Relaxed surfaces of TiPd4Zn3 (I4/mmm)

Miller indices refer to the conventional cell with roughly a = 4.1 Å, c = 14.2 Å. A slab's termination, or an adsorbate's site, needn't be the most stable one. Unless it was free, the lattice is the bulk crystal's, which may come from another functional.

A (114) slab (16 Pd, 4 Ti and 12 Zn atoms), relaxed in r2SCAN:
32
Lattice="5.6876 0 0 2.8438 9.0632 0 0 0 21.3777" pbc="T T F"
Zn 2.844 3.89 7.245
Zn 2.844 8.422 7.309
Zn 5.688 8.371 7.314
Pd 1.426 1.657 7.424
Pd 4.261 1.657 7.424
Ti 5.688 3.942 7.455
Pd 4.239 6.158 7.481
Pd 7.136 6.158 7.481
Ti 2.844 1.966 9.506
Zn 5.688 1.943 9.621
Pd 1.422 4.195 9.59
Pd 4.265 4.195 9.59
Zn 2.844 6.457 9.606
Zn 5.688 6.502 9.591
Pd 4.252 8.746 9.567
Pd 7.123 8.746 9.567
Zn 2.844 0.122 11.757
Pd 1.436 2.382 11.81
Pd 4.252 2.382 11.81
Zn 5.688 4.626 11.787
Zn 2.844 4.671 11.772
Pd 4.265 6.933 11.788
Pd 7.11 6.933 11.788
Ti 5.688 0.099 11.872
Pd 4.239 4.97 13.897
Pd 7.136 4.97 13.897
Ti 5.688 7.185 13.922
Pd 1.417 0.408 13.954
Pd 4.27 0.408 13.954
Zn 2.844 2.706 14.068
Zn 5.688 2.757 14.063
Zn 2.844 7.238 14.133

A (114) slab with C added as an adsorbate (1 C, 32 Pd, 8 Ti and 24 Zn atoms), relaxed in r2SCAN with the first 32 atoms held:
65
Lattice="2.8438 9.0632 0 -11.3751 0 0 0 0 21.3777" pbc="T T F"
Zn -8.531 3.89 5.995
Zn -2.844 3.89 5.995
Zn -8.531 8.422 6.059
Zn -5.688 8.371 6.064
Zn -2.844 8.422 6.059
Zn 0 8.371 6.064
Pd -9.949 1.657 6.174
Pd -7.114 1.657 6.174
Pd -4.261 1.657 6.174
Pd -1.426 1.657 6.174
Ti -5.688 3.942 6.205
Ti 0 3.942 6.205
Pd -7.136 6.158 6.231
Pd -4.239 6.158 6.231
Pd -1.449 6.158 6.231
Pd 1.449 6.158 6.231
Ti -8.531 1.966 8.256
Ti -2.844 1.966 8.256
Pd -9.953 4.195 8.34
Pd -7.11 4.195 8.34
Pd -4.265 4.195 8.34
Pd -1.422 4.195 8.34
Zn -5.688 6.502 8.341
Zn 0 6.502 8.341
Pd -7.123 8.746 8.317
Pd -4.252 8.746 8.317
Pd -1.436 8.746 8.317
Pd 1.436 8.746 8.317
Zn -5.688 1.943 8.371
Zn 0 1.943 8.371
Zn -8.531 6.457 8.356
Zn -2.844 6.457 8.356
Pd -7.087 6.822 10.427
Zn -2.798 0.061 10.538
Zn -8.514 0.156 10.497
Pd -4.23 2.323 10.526
Pd -9.933 2.408 10.48
Zn -5.628 4.579 10.502
Zn -2.867 4.632 10.518
Zn -0.053 4.58 10.54
Pd 1.378 6.838 10.516
Pd -1.463 6.91 10.525
Ti -5.693 0.071 10.622
Pd -1.414 2.277 10.576
Pd -7.104 2.393 10.56
Zn -8.537 4.637 10.56
Pd -4.31 6.944 10.574
Ti -8.419 9.025 10.864
Pd -6.98 5.007 12.595
Pd -4.248 5.001 12.637
Pd -4.245 0.371 12.718
Pd -7.075 0.491 12.706
Pd 1.361 4.667 12.657
Pd -1.536 5.012 12.653
Ti -0.106 7.122 12.658
Ti -6.107 7.556 12.741
Zn -5.562 2.747 12.832
Zn -2.919 2.665 12.835
C -7.86 8.466 12.777
Pd -1.41 0.267 12.872
Pd -9.829 1.203 12.871
Zn -2.97 7.286 12.876
Zn -0.338 2.802 12.968
Zn -8.775 6.752 12.981
Zn -8.16 2.93 13.093

A (114) slab with C added as an adsorbate (1 C, 32 Pd, 8 Ti and 24 Zn atoms), relaxed in r2SCAN with the first 32 atoms held:
65
Lattice="2.8438 9.0632 0 -11.3751 0 0 0 0 21.3777" pbc="T T F"
Zn -8.531 3.89 5.995
Zn -2.844 3.89 5.995
Zn -8.531 8.422 6.059
Zn -5.688 8.371 6.064
Zn -2.844 8.422 6.059
Zn 0 8.371 6.064
Pd -9.949 1.657 6.174
Pd -7.114 1.657 6.174
Pd -4.261 1.657 6.174
Pd -1.426 1.657 6.174
Ti -5.688 3.942 6.205
Ti 0 3.942 6.205
Pd -7.136 6.158 6.231
Pd -4.239 6.158 6.231
Pd -1.449 6.158 6.231
Pd 1.449 6.158 6.231
Ti -8.531 1.966 8.256
Ti -2.844 1.966 8.256
Pd -9.953 4.195 8.34
Pd -7.11 4.195 8.34
Pd -4.265 4.195 8.34
Pd -1.422 4.195 8.34
Zn -5.688 6.502 8.341
Zn 0 6.502 8.341
Pd -7.123 8.746 8.317
Pd -4.252 8.746 8.317
Pd -1.436 8.746 8.317
Pd 1.436 8.746 8.317
Zn -5.688 1.943 8.371
Zn 0 1.943 8.371
Zn -8.531 6.457 8.356
Zn -2.844 6.457 8.356
Zn -8.52 0.092 10.537
Zn -2.841 0.107 10.508
Pd -9.934 2.361 10.549
Pd -7.125 2.396 10.547
Pd -4.245 2.371 10.547
Pd -1.434 2.362 10.546
Zn -5.692 4.63 10.521
Zn -0.001 4.615 10.519
Zn -8.539 4.677 10.503
Zn -2.825 4.673 10.506
Pd -7.098 6.926 10.541
Pd -4.279 6.903 10.53
Pd 1.412 6.923 10.527
Ti -5.704 0.114 10.594
Ti 0.01 0.082 10.623
Pd -1.445 6.947 10.589
Pd -4.226 4.818 12.602
Pd -7.154 4.879 12.624
Pd -1.422 4.896 12.635
Pd 1.44 4.936 12.628
Pd -9.96 0.359 12.7
Pd -4.245 0.371 12.684
Pd -1.413 0.36 12.711
Pd -7.087 0.58 12.719
Ti 0.036 7.137 12.68
Zn -2.804 2.633 12.827
Zn -8.582 2.702 12.815
Zn -5.666 2.727 12.796
Zn 0.006 2.688 12.811
Zn -8.53 7.186 12.839
Ti -5.675 7.066 12.922
Zn -2.822 7.118 12.907
C -4.354 8.036 13.805

A (114) slab with C added as an adsorbate (1 C, 32 Pd, 8 Ti and 24 Zn atoms), relaxed in r2SCAN with the first 32 atoms held:
65
Lattice="2.8438 9.0632 0 -11.3751 0 0 0 0 21.3777" pbc="T T F"
Zn -8.531 3.89 5.995
Zn -2.844 3.89 5.995
Zn -8.531 8.422 6.059
Zn -5.688 8.371 6.064
Zn -2.844 8.422 6.059
Zn 0 8.371 6.064
Pd -9.949 1.657 6.174
Pd -7.114 1.657 6.174
Pd -4.261 1.657 6.174
Pd -1.426 1.657 6.174
Ti -5.688 3.942 6.205
Ti 0 3.942 6.205
Pd -7.136 6.158 6.231
Pd -4.239 6.158 6.231
Pd -1.449 6.158 6.231
Pd 1.449 6.158 6.231
Ti -8.531 1.966 8.256
Ti -2.844 1.966 8.256
Pd -9.953 4.195 8.34
Pd -7.11 4.195 8.34
Pd -4.265 4.195 8.34
Pd -1.422 4.195 8.34
Zn -5.688 6.502 8.341
Zn 0 6.502 8.341
Pd -7.123 8.746 8.317
Pd -4.252 8.746 8.317
Pd -1.436 8.746 8.317
Pd 1.436 8.746 8.317
Zn -5.688 1.943 8.371
Zn 0 1.943 8.371
Zn -8.531 6.457 8.356
Zn -2.844 6.457 8.356
Zn -8.533 0.117 10.506
Pd -9.932 2.388 10.549
Pd -7.129 2.374 10.54
Zn -5.688 4.616 10.535
Zn 0 4.63 10.533
Zn -8.51 4.673 10.502
Zn -2.865 4.655 10.508
Pd -7.105 6.937 10.523
Pd -4.27 6.931 10.52
Pd -1.429 6.923 10.532
Pd 1.429 6.925 10.533
Ti -5.691 0.088 10.623
Zn -2.844 0.091 10.557
Ti 0.002 0.101 10.623
Pd -4.261 2.355 10.562
Pd -1.43 2.371 10.571
Pd -1.493 4.9 12.628
Pd 1.494 4.883 12.626
Pd -7.126 4.985 12.643
Pd -4.25 5.003 12.644
Pd -9.952 0.436 12.702
Pd -7.108 0.432 12.702
Ti -5.687 7.203 12.667
Pd -4.28 0.547 12.815
Pd -1.422 0.547 12.809
Zn -8.492 2.692 12.836
Zn 0.023 2.75 12.823
Zn -5.712 2.792 12.816
Zn -2.891 2.751 12.844
Ti 0.002 6.975 12.763
Zn -8.523 7.259 12.831
Zn -2.851 7.261 12.842
C -0.009 8.613 13.739

A (114) slab with CH3 added as an adsorbate (1 C, 3 H, 32 Pd, 8 Ti and 24 Zn atoms), relaxed in r2SCAN with the first 32 atoms held:
68
Lattice="2.8438 9.0632 0 -11.3751 0 0 0 0 21.3777" pbc="T T F"
Zn -8.531 3.89 5.995
Zn -2.844 3.89 5.995
Zn -8.531 8.422 6.059
Zn -5.688 8.371 6.064
Zn -2.844 8.422 6.059
Zn 0 8.371 6.064
Pd -9.949 1.657 6.174
Pd -7.114 1.657 6.174
Pd -4.261 1.657 6.174
Pd -1.426 1.657 6.174
Ti -5.688 3.942 6.205
Ti 0 3.942 6.205
Pd -7.136 6.158 6.231
Pd -4.239 6.158 6.231
Pd -1.449 6.158 6.231
Pd 1.449 6.158 6.231
Ti -8.531 1.966 8.256
Ti -2.844 1.966 8.256
Pd -9.953 4.195 8.34
Pd -7.11 4.195 8.34
Pd -4.265 4.195 8.34
Pd -1.422 4.195 8.34
Zn -5.688 6.502 8.341
Zn 0 6.502 8.341
Pd -7.123 8.746 8.317
Pd -4.252 8.746 8.317
Pd -1.436 8.746 8.317
Pd 1.436 8.746 8.317
Zn -5.688 1.943 8.371
Zn 0 1.943 8.371
Zn -8.531 6.457 8.356
Zn -2.844 6.457 8.356
Zn -8.531 0.092 10.514
Zn -2.844 0.115 10.502
Pd -4.252 2.379 10.549
Pd -1.438 2.376 10.547
Zn -5.687 4.626 10.527
Zn 0 4.612 10.531
Zn -8.526 4.675 10.519
Zn -2.847 4.675 10.52
Pd -1.414 6.925 10.525
Pd 1.417 6.925 10.525
Ti -5.69 0.08 10.592
Ti 0.005 0.083 10.596
Pd -9.933 2.372 10.553
Pd -7.125 2.375 10.552
Pd -7.099 6.935 10.555
Pd -4.276 6.933 10.554
Pd -7.125 4.979 12.63
Pd -4.249 4.975 12.63
Pd -1.443 4.97 12.636
Pd 1.447 4.975 12.634
Pd -9.964 0.399 12.681
Pd -7.097 0.397 12.678
Pd -4.272 0.418 12.687
Pd -1.418 0.421 12.687
Ti 0.002 7.205 12.665
Zn -8.53 2.719 12.801
Zn -2.845 2.718 12.81
Zn -5.69 2.751 12.802
Zn 0.005 2.756 12.802
Zn -8.551 7.244 12.826
Zn -2.824 7.238 12.823
Ti -5.689 7.205 13.047
C -5.693 7.222 15.111
H -6.579 6.695 15.478
H -4.795 6.715 15.48
H -5.705 8.251 15.487

A (114) slab (32 Pd, 8 Ti and 24 Zn atoms), relaxed in r2SCAN with the first 32 atoms held:
64
Lattice="2.8438 9.0632 0 -11.3751 0 0 0 0 21.3777" pbc="T T F"
Zn -8.531 3.89 5.995
Zn -2.844 3.89 5.995
Zn -8.531 8.422 6.059
Zn -5.688 8.371 6.064
Zn -2.844 8.422 6.059
Zn 0 8.371 6.064
Pd -9.949 1.657 6.174
Pd -7.114 1.657 6.174
Pd -4.261 1.657 6.174
Pd -1.426 1.657 6.174
Ti -5.688 3.942 6.205
Ti 0 3.942 6.205
Pd -7.136 6.158 6.231
Pd -4.239 6.158 6.231
Pd -1.449 6.158 6.231
Pd 1.449 6.158 6.231
Ti -8.531 1.966 8.256
Ti -2.844 1.966 8.256
Pd -9.953 4.195 8.34
Pd -7.11 4.195 8.34
Pd -4.265 4.195 8.34
Pd -1.422 4.195 8.34
Zn -5.688 6.502 8.341
Zn 0 6.502 8.341
Pd -7.123 8.746 8.317
Pd -4.252 8.746 8.317
Pd -1.436 8.746 8.317
Pd 1.436 8.746 8.317
Zn -5.688 1.943 8.371
Zn 0 1.943 8.371
Zn -8.531 6.457 8.356
Zn -2.844 6.457 8.356
Zn -8.531 0.12 10.507
Zn -2.843 0.121 10.507
Zn -5.688 4.624 10.539
Zn 0 4.624 10.539
Zn -8.531 4.671 10.523
Zn -2.843 4.671 10.523
Pd -7.11 6.935 10.537
Pd -4.264 6.933 10.537
Pd -1.422 6.935 10.537
Pd 1.423 6.934 10.536
Ti -5.686 0.098 10.62
Ti 0.001 0.098 10.621
Pd -9.939 2.382 10.56
Pd -7.123 2.382 10.558
Pd -4.251 2.382 10.56
Pd -1.435 2.382 10.559
Pd -7.136 4.979 12.648
Pd -4.24 4.979 12.647
Pd -1.448 4.979 12.649
Pd 1.449 4.98 12.648
Pd -9.958 0.415 12.703
Pd -7.102 0.417 12.703
Pd -4.27 0.415 12.703
Pd -1.414 0.415 12.704
Ti -5.687 7.193 12.671
Ti 0.001 7.194 12.671
Zn -8.532 2.716 12.817
Zn -2.843 2.715 12.816
Zn -5.687 2.766 12.815
Zn 0.001 2.767 12.814
Zn -8.53 7.247 12.886
Zn -2.843 7.247 12.885
